Relaxed structures: I-42d AgAlTe2(110) on P42/mnm MgF2(100)

1 cell of AgAlTe2(110) on 4 of MgF2(100), with [1-11] along [01-2]; the film is strained by +2.3% and +0.6% in the plane and −1.0% along its normal. The learned potential PET-MAD placed the film on the substrate, for up to three pairs of terminations. DFT then relaxed up to 6 Å on each side of the interface, with the rest of the substrate held and the rest of the film rigid, and the same atoms of each slab alone.

The interface (9 Ag, 9 Al, 64 F, 32 Mg and 18 Te atoms), relaxed in r2SCAN+rVV10:
132
Lattice="6.0533 4.5863 0 -6.0533 4.5863 0 0 0 51.2" pbc="T T F"
F -0.001 1.638 6.501
F -3.028 6.224 6.501
F -0.001 6.224 6.501
F 3.026 6.224 6.501
Mg -1.514 2.237 7.483
Mg 1.513 2.237 7.483
Mg -1.514 6.823 7.483
Mg 1.513 6.823 7.483
F -3.027 3.308 8.33
F 0 3.308 8.33
F 3.026 3.308 8.33
F 0 7.894 8.33
F -4.541 5.539 8.943
F -1.514 5.539 8.943
F 1.513 5.539 8.943
F 4.539 5.539 8.943
Mg -0.001 0.003 9.821
Mg -3.028 4.589 9.821
Mg -0.001 4.589 9.821
Mg 3.026 4.589 9.821
F -4.54 3.659 10.709
F -1.514 3.659 10.709
F 1.513 3.659 10.709
F 4.54 3.659 10.709
F 0 1.375 11.23
F -3.027 5.961 11.23
F 0 5.961 11.23
F 3.027 5.961 11.23
Mg -1.513 2.293 12.13
Mg 1.513 2.293 12.13
Mg -1.513 6.879 12.13
Mg 1.513 6.879 12.13
F -3.027 3.198 13.035
F 0 3.198 13.035
F 3.027 3.198 13.035
F 0 7.784 13.035
F -4.54 5.491 13.519
F -1.513 5.491 13.519
F 1.513 5.491 13.519
F 4.54 5.491 13.519
Mg 0 0 14.424
Mg -3.027 4.586 14.424
Mg 0 4.586 14.424
Mg 3.027 4.586 14.424
F -4.54 3.681 15.328
F -1.513 3.681 15.328
F 1.513 3.681 15.328
F 4.54 3.682 15.328
F 0 1.388 15.812
F -3.027 5.975 15.812
F 0 5.975 15.812
F 3.027 5.975 15.812
Mg -1.513 2.293 16.717
Mg 1.513 2.293 16.717
Mg -1.513 6.879 16.717
Mg 1.513 6.879 16.717
F -3.027 3.198 17.622
F 0 3.198 17.622
F 3.027 3.198 17.622
F 0 7.784 17.622
F -4.54 5.491 18.105
F -1.513 5.491 18.105
F 1.513 5.491 18.105
F 4.54 5.491 18.105
Mg 0 0 19.01
Mg -3.027 4.586 19.01
Mg 0 4.586 19.01
Mg 3.027 4.586 19.01
F -4.547 3.66 19.9
F -1.51 3.652 19.894
F 1.512 3.663 19.894
F 4.545 3.656 19.898
F -3.023 5.953 20.434
F -0.001 5.96 20.436
F 0.001 1.352 20.455
F 3.027 5.929 20.457
Mg -1.507 2.291 21.337
Mg 1.519 2.323 21.324
Mg -1.503 6.876 21.331
Mg 1.492 6.899 21.335
F -3.03 3.249 22.122
F -0.004 3.259 22.176
F 3.064 3.271 22.158
F -0.033 7.872 22.234
F -4.498 5.623 22.788
F -1.518 5.599 22.835
F 1.488 5.586 22.784
F 4.536 5.559 22.881
Mg -3.002 4.507 23.585
Mg 2.955 4.568 23.572
Mg 0.071 0.056 23.678
Mg -0.008 4.505 23.735
F -1.565 3.633 24.443
F 1.57 3.665 24.455
F -4.493 3.788 24.465
F 4.371 3.877 24.797
Te 0.257 6.101 26.184
Te -0.004 1.347 26.542
Al -1.194 8.166 26.549
Ag -1.065 3.953 27.145
Te 3.071 3.461 28.456
Al 1.59 1.274 28.611
Ag 1.356 5.649 28.665
Te -3.171 3.571 28.795
Te 0.023 1.422 30.734
Ag 4.558 3.656 30.826
Al -1.541 3.559 30.858
Te -0.097 5.773 30.986
Te -3.068 3.448 32.985
Ag 1.534 1.264 33.078
Al 1.506 5.841 33.073
Te 2.999 3.656 33.156
Te -0.03 5.945 35.209
Al 4.534 3.549 35.291
Ag -1.495 3.553 35.283
Te -0.038 1.155 35.377
Te 2.985 3.448 37.42
Al 1.506 1.255 37.508
Ag 1.534 5.851 37.513
Te -3.054 3.656 37.591
Te -0.03 1.359 39.644
Al -1.519 3.549 39.726
Ag 4.558 3.553 39.718
Te -0.038 5.741 39.812
Te -3.097 3.457 41.819
Al 1.563 5.796 41.929
Te 2.921 3.517 42.019
Ag 1.158 1.11 42.176
Ag -0.894 3.311 43.488
Al -0.993 8.26 43.488
Te 0.098 5.956 44.08
Te 0.031 1.034 44.7

The strained slab of I-42d AgAlTe2(110) alone (9 Ag, 9 Al and 18 Te atoms), relaxed in r2SCAN+rVV10:
36
Lattice="6.0533 4.5863 0 -6.0533 4.5863 0 0 0 32" pbc="T T F"
Te 0.03 6.032 6.598
Te 0.105 1.148 7.223
Ag -0.915 3.773 7.805
Al -0.967 8 7.813
Ag 1.117 5.976 9.121
Te 2.926 3.587 9.247
Al 1.582 1.301 9.359
Te -3.096 3.625 9.479
Te 0.007 1.365 11.48
Ag 4.551 3.579 11.529
Al -1.526 3.52 11.577
Te -0.056 5.731 11.656
Te -3.063 3.433 13.697
Ag 1.538 1.25 13.79
Al 1.51 5.827 13.785
Te 3.004 3.641 13.868
Te -0.025 5.931 15.921
Ag -1.49 3.538 15.996
Al 4.539 3.535 16.004
Te -0.033 1.14 16.09
Te 2.99 3.433 18.132
Al 1.51 1.24 18.22
Ag 1.538 5.836 18.225
Te -3.049 3.641 18.303
Te -0.025 1.345 20.356
Al -1.515 3.535 20.439
Ag 4.563 3.538 20.431
Te -0.033 5.726 20.525
Te -3.092 3.442 22.531
Al 1.567 5.781 22.641
Te 2.925 3.502 22.732
Ag 1.162 1.095 22.888
Ag -0.89 3.297 24.2
Al -0.988 8.245 24.2
Te 0.103 5.941 24.792
Te 0.036 1.019 25.412
